Relaxed point defects in AlGa4N5 (I-4m2)

Each is one defect in a periodic cell, named by the atoms that it adds and removes. Nearby atoms may have rearranged, and its site needn't be the most stable one. Unless it was free, the lattice is the bulk crystal's, which may come from another functional.

One N vacancy (Al9Ga36N44, charge +3), loosely relaxed in r2SCAN:
89
Lattice="9.4919 0 0 0 9.4919 0 4.7459 4.7459 11.1667" pbc="T T T"
Al 3.171 0.006 0
Al 6.32 0.007 0
Al 9.491 0.007 0.004
Al 0.001 3.154 0.001
Al 3.171 3.155 -0.001
Al 0.001 6.326 -0.001
N 3.169 1.581 1.048
N 6.326 1.582 1.047
N 3.175 4.743 1.034
N 6.318 4.742 1.031
N 9.494 4.742 1.041
N 3.176 7.911 1.035
N 6.317 7.91 1.031
N 9.494 7.911 1.042
N 9.493 1.582 1.051
Ga 1.603 4.773 2.141
Ga 7.89 4.774 2.137
Ga 1.604 7.877 2.141
Ga 7.889 7.879 2.136
Ga 1.588 1.583 2.158
Ga 4.748 1.583 2.187
Ga 7.906 1.582 2.156
Ga 4.747 4.748 2.184
Ga 4.748 7.908 2.185
N 1.602 3.157 3.316
N 4.749 3.164 3.324
N 7.897 3.157 3.313
N 1.586 6.326 3.32
N 4.747 6.328 3.316
N 7.907 6.327 3.317
N 1.601 9.497 3.313
N 4.749 9.495 3.324
N 7.897 9.496 3.311
Ga 9.494 3.464 4.224
Ga 9.494 9.186 4.221
Ga 6.314 3.19 4.45
Ga 3.177 6.326 4.446
Ga 6.317 6.327 4.446
Ga 9.491 6.324 4.423
Ga 3.182 9.466 4.449
Ga 6.315 9.467 4.449
Ga 3.183 3.19 4.451
N 3.166 4.747 5.584
N 6.326 4.748 5.582
N 9.491 4.739 5.6
N 3.166 7.907 5.582
N 6.326 7.908 5.581
N 9.492 7.911 5.597
N 3.161 11.074 5.566
N 6.334 11.074 5.565
Ga 4.747 4.758 6.718
Ga 7.883 4.76 6.715
Ga 11.098 4.76 6.716
Ga 4.746 7.897 6.718
Ga 7.885 7.891 6.713
Ga 11.099 7.892 6.715
Ga 4.748 11.075 6.741
Ga 7.61 11.073 6.94
Ga 11.377 11.074 6.942
N 4.745 6.327 7.849
N 7.91 6.326 7.84
N 11.071 6.326 7.84
N 4.748 9.489 7.844
N 7.916 9.474 7.848
N 4.747 12.659 7.847
N 11.067 9.475 7.85
N 7.916 12.671 7.85
N 11.068 12.671 7.854
Ga 6.325 6.326 8.98
Ga 9.49 6.325 8.977
Ga 12.657 6.326 8.979
Ga 6.3 9.47 9.023
Ga 9.491 9.485 9.006
Ga 12.687 9.47 9.023
Ga 6.299 12.677 9.027
Ga 9.491 12.659 9.008
Ga 12.686 12.677 9.028
N 9.492 4.748 10.117
N 6.33 4.757 10.133
N 12.654 4.758 10.133
N 6.33 7.899 10.13
N 9.491 7.906 10.116
N 12.655 7.899 10.13
N 6.331 11.073 10.122
N 9.492 11.072 10.113
N 12.655 11.072 10.122
Al 11.066 7.901 11.163
Al 7.918 11.073 11.163
Al 11.066 11.072 11.16

One N vacancy (Al9Ga36N44, charge -3), loosely relaxed in r2SCAN:
89
Lattice="9.4919 0 0 0 9.4919 0 4.7459 4.7459 11.1667" pbc="T T T"
Al 6.316 3.181 0.017
Al 3.184 9.466 0.021
N 3.172 1.574 1.042
N 6.323 1.583 1.041
N 9.492 1.583 1.022
N 3.17 4.735 1.043
N 9.503 4.749 1.04
N 6.327 7.915 1.042
N 9.486 7.904 1.039
N 6.315 4.767 1.062
N 3.184 7.882 1.067
Ga 1.572 1.592 2.162
Ga 4.749 1.58 2.183
Ga 7.921 1.575 2.164
Ga 1.584 4.746 2.181
Ga 7.919 4.749 2.178
Ga 4.742 4.752 2.201
Ga 1.578 7.906 2.179
Ga 4.756 7.897 2.202
Ga 7.914 7.909 2.18
N 1.596 3.163 3.316
N 4.752 3.155 3.314
N 7.938 3.151 3.29
N 1.577 6.322 3.312
N 4.75 6.325 3.334
N 7.919 6.333 3.311
N 1.554 9.508 3.286
N 4.742 9.496 3.312
N 7.899 9.493 3.313
Ga 6.351 3.149 4.431
Ga 3.139 9.51 4.425
Ga 3.183 3.185 4.479
Ga 9.503 3.171 4.454
Ga 3.161 6.325 4.478
Ga 6.335 6.328 4.476
Ga 9.493 6.325 4.463
Ga 6.312 9.468 4.475
Ga 9.482 9.477 4.453
N 6.424 4.708 5.5
N 3.051 7.956 5.484
N 3.195 4.742 5.599
N 9.515 4.743 5.593
N 6.297 7.91 5.594
N 9.463 7.905 5.595
N 3.161 11.076 5.571
N 6.333 11.069 5.569
N 9.493 11.069 5.576
Ga 7.906 4.763 6.734
Ga 11.117 4.759 6.735
Ga 7.863 7.887 6.737
Ga 11.076 7.886 6.732
Ga 4.748 11.073 6.721
Ga 7.906 11.071 6.715
Ga 11.08 11.069 6.716
Ga 4.913 5.004 6.784
Ga 4.569 7.662 6.766
N 4.75 9.47 7.821
N 7.915 9.494 7.846
N 11.068 9.492 7.848
N 7.915 12.646 7.848
N 11.068 12.644 7.846
N 4.741 12.673 7.822
N 7.893 6.327 7.883
N 11.097 6.317 7.881
Ga 6.083 6.159 8.95
Ga 12.915 6.477 8.933
Ga 9.494 6.323 8.979
Ga 6.313 9.452 8.965
Ga 9.491 9.483 8.979
Ga 12.674 9.48 8.969
Ga 6.311 12.659 8.971
Ga 9.493 12.655 8.978
Ga 12.671 12.684 8.965
N 9.497 4.734 10.139
N 12.645 4.748 10.121
N 6.343 7.902 10.126
N 9.493 7.912 10.139
N 6.331 11.051 10.12
N 9.493 11.07 10.13
N 12.656 11.087 10.121
N 6.376 4.63 10.23
N 12.621 8.005 10.215
Al 4.745 4.747 11.133
Al 11.09 4.755 11.144
Al 4.75 7.905 11.133
Al 7.899 7.894 11.146
Al 4.748 11.072 11.153
Al 7.906 11.062 11.164
Al 11.08 11.079 11.162

One N vacancy (Al9Ga36N44, charge +1), loosely relaxed in r2SCAN:
89
Lattice="9.4919 0 0 0 9.4919 0 4.7459 4.7459 11.1667" pbc="T T T"
Al 3.17 0.002 0.003
Al 6.326 0.002 0.002
Al 3.169 3.158 0.003
Al 6.325 3.158 0.003
Al 9.492 3.158 0.01
Al 0.001 6.324 0.002
Al 9.493 9.49 0.01
N 3.163 1.58 1.044
N 6.332 1.58 1.042
N 3.161 4.742 1.036
N 6.334 4.742 1.036
N 9.494 4.741 1.041
N 3.162 7.91 1.036
N 6.335 7.91 1.035
N 9.494 7.908 1.041
N 9.492 1.578 1.05
Ga 1.585 1.58 2.195
Ga 4.748 1.582 2.188
Ga 7.908 1.579 2.196
Ga 1.584 4.743 2.187
Ga 4.749 4.743 2.178
Ga 7.912 4.743 2.187
Ga 1.585 7.909 2.187
Ga 4.749 7.913 2.178
Ga 7.913 7.908 2.186
N 1.586 3.166 3.328
N 4.747 3.167 3.322
N 7.908 3.165 3.328
N 1.584 6.326 3.319
N 4.748 6.328 3.312
N 7.911 6.326 3.32
N 1.585 9.486 3.328
N 4.747 9.489 3.321
N 7.908 9.485 3.328
Ga 3.166 6.325 4.437
Ga 6.329 6.323 4.438
Ga 9.493 6.323 4.447
Ga 3.168 9.495 4.449
Ga 6.324 9.493 4.45
Ga 3.17 3.159 4.451
Ga 6.325 3.157 4.451
Ga 9.492 3.158 4.452
Ga 9.492 9.489 4.453
N 9.494 4.744 5.583
N 3.17 4.758 5.597
N 6.327 4.754 5.595
N 3.168 7.895 5.594
N 6.325 7.894 5.595
N 9.492 7.903 5.583
N 3.164 11.072 5.588
N 6.33 11.07 5.589
N 9.493 11.07 5.584
Ga 4.75 4.72 6.703
Ga 7.92 4.735 6.714
Ga 11.068 4.736 6.714
Ga 4.746 7.934 6.697
Ga 7.919 7.915 6.714
Ga 11.067 7.916 6.713
Ga 4.747 11.071 6.702
Ga 7.916 11.071 6.717
Ga 11.07 11.072 6.716
N 7.901 6.324 7.838
N 11.082 6.326 7.837
N 7.91 9.488 7.847
N 11.073 9.489 7.846
N 7.91 12.652 7.848
N 11.074 12.653 7.847
N 4.745 9.478 7.854
N 4.746 12.661 7.854
Ga 6.351 6.324 8.994
Ga 9.492 6.324 8.994
Ga 12.632 6.326 8.992
Ga 6.336 9.494 8.981
Ga 9.492 9.491 8.982
Ga 12.647 9.494 8.981
Ga 6.336 12.645 8.982
Ga 9.492 12.649 8.982
Ga 12.648 12.645 8.982
N 6.319 4.747 10.113
N 9.493 4.743 10.122
N 12.668 4.748 10.111
N 6.318 7.901 10.113
N 9.493 7.906 10.122
N 12.667 7.902 10.113
N 6.327 11.07 10.123
N 9.493 11.07 10.124
N 12.659 11.07 10.122
Al 7.912 11.071 11.165
Al 11.075 11.071 11.165

One N vacancy (Al9Ga36N44, charge -1), loosely relaxed in r2SCAN:
89
Lattice="9.4919 0 0 0 9.4919 0 4.7459 4.7459 11.1667" pbc="T T T"
Al 6.326 0.002 -0.001
Al 9.492 0.006 0.005
Al 9.492 3.156 0.004
N 3.181 1.582 1.03
N 6.314 1.582 1.03
N 9.493 1.581 1.045
N 3.175 4.748 1.033
N 6.32 4.748 1.034
N 9.493 4.746 1.036
N 3.176 7.906 1.032
N 6.32 7.906 1.033
N 9.494 7.906 1.035
Ga 1.603 1.582 2.167
Ga 4.748 1.581 2.196
Ga 7.89 1.582 2.17
Ga 4.746 4.736 2.197
Ga 1.589 4.752 2.178
Ga 7.907 4.753 2.18
Ga 1.59 7.902 2.176
Ga 4.748 7.919 2.196
Ga 7.907 7.902 2.179
N 1.631 3.177 3.268
N 4.75 3.152 3.347
N 7.863 3.178 3.271
N 1.585 6.327 3.315
N 4.747 6.328 3.319
N 7.908 6.328 3.317
N 1.635 9.477 3.263
N 4.749 9.503 3.347
N 7.865 9.477 3.269
Ga 9.494 2.92 4.338
Ga 9.498 9.724 4.334
Ga 9.492 6.326 4.446
Ga 3.146 3.149 4.467
Ga 6.35 3.149 4.472
Ga 3.163 6.326 4.45
Ga 6.328 6.326 4.451
Ga 3.145 9.503 4.468
Ga 6.351 9.503 4.471
N 9.493 4.641 5.529
N 9.493 8.01 5.53
N 3.167 4.746 5.581
N 6.326 4.747 5.583
N 3.167 7.906 5.581
N 6.327 7.906 5.583
N 3.061 11.073 5.632
N 6.431 11.073 5.636
Ga 4.746 4.745 6.714
Ga 7.925 4.723 6.695
Ga 11.062 4.724 6.694
Ga 4.747 7.91 6.712
Ga 7.924 7.928 6.696
Ga 11.063 7.928 6.694
Ga 4.744 11.073 6.718
Ga 8.147 11.076 6.829
Ga 10.834 11.074 6.826
N 4.746 6.328 7.845
N 7.922 6.325 7.818
N 11.064 6.326 7.817
N 4.745 9.489 7.848
N 4.745 12.657 7.848
N 7.895 9.444 7.895
N 11.085 9.443 7.893
N 7.894 12.704 7.9
N 11.087 12.703 7.896
Ga 6.338 6.327 8.967
Ga 9.494 6.328 8.968
Ga 12.647 6.327 8.968
Ga 6.32 9.484 8.986
Ga 9.49 9.473 8.995
Ga 12.661 9.485 8.984
Ga 6.319 12.66 8.988
Ga 9.491 12.679 8.996
Ga 12.662 12.659 8.986
N 6.325 4.756 10.132
N 9.493 4.764 10.135
N 12.659 4.754 10.131
N 6.326 7.899 10.132
N 9.492 7.895 10.133
N 12.658 7.9 10.131
N 6.325 11.072 10.129
N 9.492 11.076 10.119
N 12.658 11.072 10.128
Al 7.912 4.748 11.165
Al 7.913 7.907 11.165
Al 11.072 7.908 11.165
Al 4.745 11.072 11.165
Al 7.917 11.073 11.159
Al 11.067 11.073 11.16

One N vacancy (Al9Ga36N44, charge +2, atomic moments summing to 0.5 μB), loosely relaxed in r2SCAN:
89
Lattice="9.4919 0 0 0 9.4919 0 4.7459 4.7459 11.1667" pbc="T T T"
Al 3.167 0.001 -0.001
Al 3.167 3.16 -0.001
Al 3.166 6.326 0.003
Al 6.327 6.326 0.001
N 3.168 1.581 1.043
N 6.329 1.581 1.043
N 9.494 1.582 1.041
N 3.17 4.742 1.042
N 6.327 4.742 1.041
N 9.495 4.743 1.042
N 3.17 7.911 1.042
N 6.328 7.911 1.042
N 9.495 7.912 1.042
Ga 1.588 1.584 2.163
Ga 4.749 1.583 2.184
Ga 7.91 1.584 2.163
Ga 4.749 4.749 2.186
Ga 1.592 4.763 2.163
Ga 7.907 4.763 2.162
Ga 1.592 7.895 2.164
Ga 4.749 7.908 2.186
Ga 7.906 7.895 2.163
N 1.593 3.156 3.321
N 4.748 3.164 3.321
N 7.903 3.156 3.32
N 1.585 6.329 3.319
N 4.747 6.329 3.318
N 7.909 6.329 3.319
N 1.594 9.503 3.319
N 4.748 9.495 3.32
N 7.905 9.503 3.321
Ga 9.493 3.32 4.334
Ga 9.495 9.336 4.335
Ga 3.178 3.18 4.449
Ga 6.316 3.181 4.448
Ga 3.172 6.327 4.447
Ga 6.321 6.327 4.447
Ga 9.493 6.327 4.425
Ga 3.179 9.474 4.448
Ga 6.316 9.473 4.448
N 3.166 4.746 5.582
N 6.327 4.746 5.581
N 9.492 4.743 5.596
N 3.165 7.908 5.582
N 6.327 7.908 5.581
N 9.493 7.912 5.595
N 3.16 11.073 5.569
N 6.33 11.073 5.568
Ga 4.747 4.753 6.717
Ga 7.892 4.758 6.715
Ga 11.092 4.758 6.716
Ga 4.746 7.901 6.717
Ga 7.892 7.896 6.715
Ga 11.092 7.895 6.717
Ga 4.746 11.073 6.738
Ga 7.752 11.073 6.83
Ga 11.227 11.071 6.829
N 4.746 6.326 7.846
N 7.911 6.326 7.843
N 11.071 6.326 7.844
N 4.745 9.488 7.845
N 7.917 9.482 7.843
N 11.061 9.481 7.844
N 4.745 12.656 7.844
N 7.917 12.664 7.844
N 11.062 12.663 7.843
Ga 6.325 6.325 8.978
Ga 9.491 6.324 8.981
Ga 12.658 6.325 8.978
Ga 6.311 9.482 9.002
Ga 9.489 9.486 9.001
Ga 12.67 9.482 9
Ga 6.311 12.66 9.002
Ga 9.489 12.656 9
Ga 12.67 12.66 9
N 6.331 4.747 10.123
N 9.492 4.744 10.121
N 12.653 4.747 10.122
N 6.332 7.904 10.123
N 9.492 7.906 10.121
N 12.654 7.905 10.122
N 6.331 11.071 10.122
N 9.492 11.071 10.123
N 12.654 11.072 10.121
Al 4.746 4.747 11.162
Al 11.072 4.747 11.165
Al 4.747 7.907 11.162
Al 11.072 7.906 11.165
Al 4.746 11.073 11.165

One N vacancy (Al9Ga36N44, charge -2, atomic moments summing to 0.6 μB), loosely relaxed in r2SCAN:
89
Lattice="9.4919 0 0 0 9.4919 0 4.7459 4.7459 11.1667" pbc="T T T"
Al 6.319 3.174 0.013
Al 3.177 9.475 0.013
N 3.171 1.577 1.045
N 6.325 1.582 1.045
N 9.493 1.582 1.029
N 3.17 4.744 1.048
N 9.5 4.752 1.044
N 6.326 7.908 1.047
N 9.491 7.901 1.044
N 6.321 4.76 1.058
N 3.178 7.891 1.06
Ga 1.575 1.587 2.172
Ga 4.749 1.581 2.186
Ga 7.921 1.579 2.173
Ga 1.583 4.747 2.184
Ga 7.919 4.748 2.182
Ga 4.745 4.751 2.199
Ga 1.58 7.907 2.183
Ga 4.753 7.899 2.199
Ga 7.916 7.909 2.183
N 1.584 3.162 3.315
N 4.748 3.157 3.317
N 7.93 3.156 3.301
N 1.573 6.325 3.312
N 4.748 6.325 3.331
N 7.923 6.331 3.311
N 1.564 9.502 3.3
N 4.746 9.495 3.315
N 7.909 9.494 3.313
Ga 6.343 3.148 4.436
Ga 3.151 9.504 4.435
Ga 3.169 3.169 4.462
Ga 9.497 3.172 4.459
Ga 3.151 6.322 4.457
Ga 6.343 6.327 4.456
Ga 9.492 6.326 4.463
Ga 6.323 9.48 4.461
Ga 9.487 9.477 4.458
N 6.4 4.716 5.513
N 3.084 7.938 5.508
N 3.159 4.734 5.568
N 9.502 4.75 5.602
N 6.332 7.915 5.566
N 9.477 7.9 5.603
N 3.162 11.074 5.576
N 6.333 11.068 5.575
N 9.494 11.07 5.579
Ga 7.896 4.758 6.733
Ga 11.104 4.757 6.732
Ga 4.825 4.987 6.688
Ga 4.662 7.665 6.681
Ga 7.876 7.89 6.735
Ga 11.086 7.891 6.733
Ga 4.748 11.069 6.717
Ga 7.909 11.071 6.715
Ga 11.078 11.07 6.717
N 4.748 9.427 7.806
N 7.914 9.492 7.845
N 11.07 9.492 7.847
N 7.915 12.648 7.846
N 11.069 12.648 7.845
N 4.744 12.711 7.806
N 7.852 6.325 7.89
N 11.136 6.32 7.889
Ga 6.087 6.248 9.025
Ga 9.494 6.324 8.983
Ga 12.904 6.395 9.021
Ga 6.315 9.462 8.963
Ga 9.492 9.485 8.98
Ga 12.672 9.475 8.965
Ga 6.314 12.665 8.964
Ga 9.492 12.654 8.979
Ga 12.669 12.677 8.963
N 9.496 4.736 10.135
N 12.641 4.722 10.145
N 6.346 7.927 10.146
N 9.492 7.911 10.135
N 6.326 11.062 10.11
N 9.493 11.07 10.129
N 12.662 11.079 10.11
N 6.361 4.661 10.2
N 12.63 7.983 10.196
Al 11.08 4.746 11.16
Al 4.75 7.915 11.152
Al 7.907 7.904 11.16
Al 4.748 11.073 11.155
Al 7.905 11.067 11.162
Al 11.083 11.075 11.161
Al 4.745 14.23 11.152

One Ga vacancy (Al9Ga35N45, charge -3), loosely relaxed in r2SCAN:
89
Lattice="9.4919 0 0 0 9.4919 0 4.7459 4.7459 11.1667" pbc="T T T"
N 9.491 1.58 1.046
N 3.146 4.747 1.041
N 6.343 4.748 1.043
N 9.491 4.746 1.039
N 9.491 7.911 1.045
N 3.137 1.571 1.062
N 6.352 1.571 1.063
N 3.138 7.922 1.061
N 6.352 7.923 1.063
Ga 4.743 4.748 2.141
Ga 1.58 1.577 2.192
Ga 4.744 1.585 2.161
Ga 7.911 1.577 2.192
Ga 1.586 4.748 2.173
Ga 7.906 4.747 2.172
Ga 1.58 7.914 2.191
Ga 4.744 7.911 2.161
Ga 7.912 7.915 2.192
N 1.574 3.171 3.317
N 4.746 3.177 3.296
N 7.917 3.171 3.318
N 1.574 6.323 3.319
N 4.746 6.319 3.296
N 7.918 6.323 3.319
N 1.571 9.491 3.336
N 4.746 9.494 3.312
N 7.923 9.492 3.337
Ga 3.168 3.163 4.437
Ga 6.323 3.162 4.438
Ga 3.168 6.326 4.438
Ga 6.323 6.325 4.438
Ga 9.491 3.158 4.463
Ga 9.491 6.332 4.464
Ga 3.165 9.491 4.46
Ga 6.326 9.49 4.46
Ga 9.493 9.491 4.488
N 3.163 4.745 5.572
N 6.328 4.744 5.573
N 9.492 4.745 5.582
N 3.174 7.89 5.556
N 6.316 7.889 5.556
N 9.492 7.897 5.582
N 3.175 11.092 5.555
N 6.316 11.091 5.556
N 9.493 11.086 5.581
Ga 4.745 4.745 6.713
Ga 7.913 4.745 6.73
Ga 11.07 4.745 6.73
Ga 4.745 7.924 6.715
Ga 4.746 11.055 6.716
Ga 11.068 7.949 6.754
Ga 7.915 7.951 6.751
Ga 7.915 11.031 6.75
Ga 11.069 11.033 6.752
N 4.744 6.324 7.841
N 7.906 6.323 7.836
N 11.074 6.322 7.839
N 7.817 9.491 7.77
N 11.168 9.492 7.77
N 4.743 12.655 7.841
N 7.905 12.658 7.835
N 11.074 12.66 7.839
N 4.745 9.489 7.855
Ga 6.337 6.339 8.976
Ga 12.644 6.339 8.979
Ga 9.489 6.392 9.014
Ga 6.385 9.491 8.953
Ga 12.598 9.491 8.954
Ga 6.337 12.644 8.976
Ga 9.489 12.594 9.012
Ga 12.644 12.645 8.979
N 6.323 4.746 10.121
N 9.49 4.747 10.118
N 12.657 4.746 10.124
N 6.319 7.906 10.13
N 12.66 7.906 10.132
N 6.319 11.078 10.129
N 12.66 11.078 10.131
N 9.489 7.794 10.228
N 9.489 11.191 10.225
Al 7.942 7.916 11.13
Al 11.036 7.916 11.131
Al 7.943 11.07 11.129
Al 11.035 11.07 11.129
Al 4.745 4.746 11.162
Al 7.919 4.747 11.158
Al 11.06 4.747 11.16
Al 4.744 7.911 11.153
Al 4.744 11.071 11.152

One Ga vacancy (Al9Ga35N45, charge -2, atomic moments summing to 0.7 μB), relaxed in r2SCAN:
89
Lattice="9.4919 0 0 0 9.4919 0 4.7459 4.7459 11.1667" pbc="T T T"
N 9.493 1.579 1.046
N 3.15 4.749 1.039
N 6.339 4.746 1.041
N 9.492 4.745 1.041
N 9.491 7.91 1.045
N 3.145 1.576 1.055
N 6.35 1.571 1.06
N 3.143 7.922 1.056
N 6.345 7.917 1.055
Ga 1.581 1.578 2.191
Ga 4.746 1.584 2.167
Ga 7.913 1.577 2.193
Ga 1.585 4.747 2.177
Ga 4.744 4.748 2.153
Ga 7.907 4.747 2.177
Ga 1.579 7.914 2.192
Ga 4.744 7.914 2.168
Ga 7.911 7.914 2.191
N 1.575 3.168 3.318
N 4.743 3.174 3.3
N 7.914 3.169 3.318
N 1.576 6.325 3.319
N 4.746 6.324 3.3
N 7.915 6.325 3.318
N 1.573 9.492 3.334
N 4.744 9.494 3.315
N 7.918 9.491 3.335
Ga 3.165 3.161 4.44
Ga 6.322 3.166 4.438
Ga 3.168 6.322 4.438
Ga 6.324 6.328 4.44
Ga 9.49 3.16 4.458
Ga 9.49 6.33 4.458
Ga 3.164 9.488 4.458
Ga 6.324 9.493 4.458
Ga 9.491 9.491 4.479
N 3.163 4.742 5.574
N 6.325 4.747 5.573
N 9.491 4.745 5.58
N 3.175 7.891 5.562
N 6.321 7.897 5.564
N 9.493 7.899 5.583
N 3.168 11.084 5.566
N 6.313 11.091 5.56
N 9.489 11.084 5.583
Ga 4.744 4.744 6.712
Ga 11.072 4.742 6.721
Ga 7.909 4.751 6.719
Ga 4.748 7.917 6.715
Ga 7.919 7.942 6.743
Ga 11.072 7.923 6.737
Ga 11.062 11.044 6.743
Ga 4.743 11.061 6.716
Ga 7.908 11.058 6.736
N 4.745 6.324 7.843
N 7.908 6.327 7.836
N 11.076 6.316 7.838
N 7.796 9.505 7.764
N 11.193 9.479 7.764
N 4.742 12.655 7.843
N 7.904 12.667 7.835
N 11.073 12.657 7.838
N 4.745 9.488 7.852
Ga 6.336 6.336 8.976
Ga 12.648 6.332 8.979
Ga 9.492 6.377 8.993
Ga 6.37 9.493 8.972
Ga 12.617 9.484 8.976
Ga 6.333 12.649 8.976
Ga 9.487 12.615 8.99
Ga 12.646 12.646 8.979
N 6.324 4.747 10.121
N 9.49 4.747 10.117
N 12.656 4.743 10.124
N 6.323 7.907 10.13
N 12.665 7.901 10.133
N 6.316 11.078 10.13
N 12.659 11.074 10.13
N 9.5 7.787 10.219
N 9.483 11.204 10.217
Al 7.935 7.919 11.137
Al 11.055 7.911 11.144
Al 7.923 11.072 11.141
Al 11.048 11.066 11.138
Al 4.745 4.745 11.164
Al 7.916 4.749 11.16
Al 11.064 4.746 11.162
Al 4.748 7.908 11.16
Al 4.742 11.072 11.16

One Al vacancy (Al8Ga36N45, charge -3), relaxed in r2SCAN:
89
Lattice="9.4919 0 0 0 9.4919 0 4.7459 4.7459 11.1667" pbc="T T T"
Al 9.49 3.143 0.018
Al 3.153 3.156 0
Al 6.337 3.156 0
Al 3.152 6.34 -0.001
Al 6.337 6.339 -0.001
Al 9.49 6.356 0.02
N 3.164 4.749 1.042
N 6.325 4.748 1.041
N 9.49 4.748 1.031
N 6.321 7.908 1.05
N 3.173 1.588 1.051
N 6.321 1.587 1.05
N 9.493 1.75 1.149
N 3.172 7.909 1.05
N 9.492 7.749 1.15
Ga 1.541 1.581 2.147
Ga 7.953 1.579 2.146
Ga 1.54 7.922 2.147
Ga 7.952 7.919 2.147
Ga 4.747 1.585 2.178
Ga 4.746 4.748 2.186
Ga 7.925 4.749 2.185
Ga 1.564 4.75 2.185
Ga 4.747 7.91 2.177
N 1.605 3.181 3.347
N 4.747 3.169 3.331
N 7.889 3.18 3.348
N 1.605 6.32 3.346
N 4.746 6.328 3.33
N 7.888 6.319 3.348
N 1.596 9.498 3.319
N 4.747 9.494 3.32
N 7.9 9.496 3.319
Ga 9.493 3.168 4.435
Ga 9.493 6.326 4.434
Ga 3.161 9.492 4.438
Ga 6.334 9.493 4.437
Ga 9.494 9.494 4.414
Ga 3.165 3.173 4.463
Ga 6.328 3.173 4.464
Ga 3.164 6.321 4.463
Ga 6.326 6.321 4.463
N 3.174 4.748 5.606
N 6.317 4.747 5.607
N 9.491 4.747 5.583
N 3.17 7.917 5.583
N 6.321 7.918 5.583
N 9.491 7.922 5.559
N 3.17 11.069 5.583
N 6.322 11.068 5.583
N 9.491 11.065 5.56
Ga 7.912 4.746 6.731
Ga 11.071 4.746 6.731
Ga 4.746 7.905 6.729
Ga 7.917 7.913 6.703
Ga 11.065 7.911 6.702
Ga 4.746 11.079 6.728
Ga 7.917 11.076 6.704
Ga 11.065 11.074 6.703
Ga 4.745 4.745 6.753
N 4.743 6.339 7.847
N 7.919 6.351 7.818
N 11.059 6.351 7.818
N 4.745 9.492 7.846
N 7.912 9.493 7.835
N 11.07 9.492 7.835
N 4.742 12.643 7.847
N 7.918 12.635 7.82
N 11.058 12.634 7.819
Ga 6.319 6.288 9.019
Ga 9.489 6.315 8.98
Ga 12.659 6.287 9.019
Ga 6.329 9.493 8.988
Ga 9.491 9.493 8.98
Ga 12.653 9.492 8.988
Ga 6.317 12.699 9.02
Ga 9.488 12.675 8.981
Ga 12.658 12.699 9.019
N 6.489 4.749 10.016
N 12.487 4.747 10.016
N 9.489 4.749 10.135
N 6.331 7.92 10.116
N 9.491 7.914 10.125
N 12.651 7.919 10.115
N 6.329 11.067 10.116
N 9.49 11.074 10.124
N 12.651 11.067 10.115
Al 7.882 4.749 11.147
Al 11.095 4.748 11.147

One Al vacancy (Al8Ga36N45, charge -2, atomic moments summing to 0.7 μB), relaxed in r2SCAN:
89
Lattice="9.4919 0 0 0 9.4919 0 4.7459 4.7459 11.1667" pbc="T T T"
Al 6.336 0.006 0.001
Al 3.155 3.157 0
Al 6.332 3.161 -0.001
Al 0.002 6.341 0
Al 3.158 6.334 0
Al 6.336 6.338 -0.001
Al 3.153 9.49 0.002
N 3.165 4.746 1.042
N 6.327 4.75 1.041
N 9.491 4.748 1.038
N 3.169 1.585 1.051
N 6.315 1.591 1.053
N 9.482 1.761 1.148
N 9.5 7.739 1.149
N 3.176 7.905 1.052
N 6.323 7.91 1.051
Ga 1.551 1.575 2.155
Ga 4.743 1.587 2.187
Ga 7.928 1.584 2.163
Ga 1.571 4.748 2.186
Ga 4.747 4.748 2.186
Ga 7.92 4.751 2.186
Ga 1.561 7.916 2.161
Ga 4.749 7.907 2.186
Ga 7.94 7.923 2.156
N 1.598 3.174 3.338
N 4.745 3.17 3.33
N 7.891 3.181 3.343
N 1.602 6.319 3.342
N 4.747 6.326 3.33
N 7.894 6.324 3.339
N 1.592 9.494 3.317
N 4.746 9.493 3.321
N 7.902 9.498 3.318
Ga 9.491 3.168 4.438
Ga 9.493 6.325 4.438
Ga 3.161 9.493 4.443
Ga 6.331 9.493 4.442
Ga 9.493 9.493 4.422
Ga 3.162 3.171 4.461
Ga 6.325 3.173 4.464
Ga 3.165 6.321 4.463
Ga 6.327 6.323 4.461
N 3.171 4.746 5.603
N 6.321 4.748 5.604
N 9.491 4.747 5.583
N 3.168 7.915 5.583
N 6.323 7.916 5.583
N 9.489 7.918 5.562
N 3.168 11.071 5.583
N 6.323 11.071 5.583
N 9.491 11.068 5.563
Ga 4.745 4.745 6.744
Ga 7.913 4.745 6.729
Ga 11.071 4.747 6.728
Ga 4.746 7.908 6.724
Ga 7.914 7.911 6.705
Ga 11.065 7.914 6.702
Ga 4.746 11.078 6.724
Ga 7.916 11.074 6.704
Ga 11.067 11.077 6.705
N 4.741 6.337 7.847
N 7.914 6.345 7.827
N 11.057 6.349 7.822
N 4.746 9.493 7.845
N 7.913 9.492 7.836
N 11.069 9.494 7.835
N 4.745 12.647 7.85
N 7.919 12.638 7.826
N 11.065 12.641 7.829
Ga 6.315 6.301 9.008
Ga 9.488 6.318 8.979
Ga 12.653 6.31 9.002
Ga 6.332 9.49 8.98
Ga 9.491 9.492 8.98
Ga 12.651 9.497 8.979
Ga 6.321 12.677 9.006
Ga 9.491 12.667 8.98
Ga 12.664 12.69 9.012
N 6.502 4.741 10.016
N 12.48 4.76 10.018
N 9.49 4.747 10.128
N 6.329 7.917 10.116
N 9.489 7.912 10.125
N 12.648 7.924 10.112
N 6.333 11.063 10.115
N 9.492 11.074 10.124
N 12.654 11.071 10.115
Al 14.232 7.904 11.163
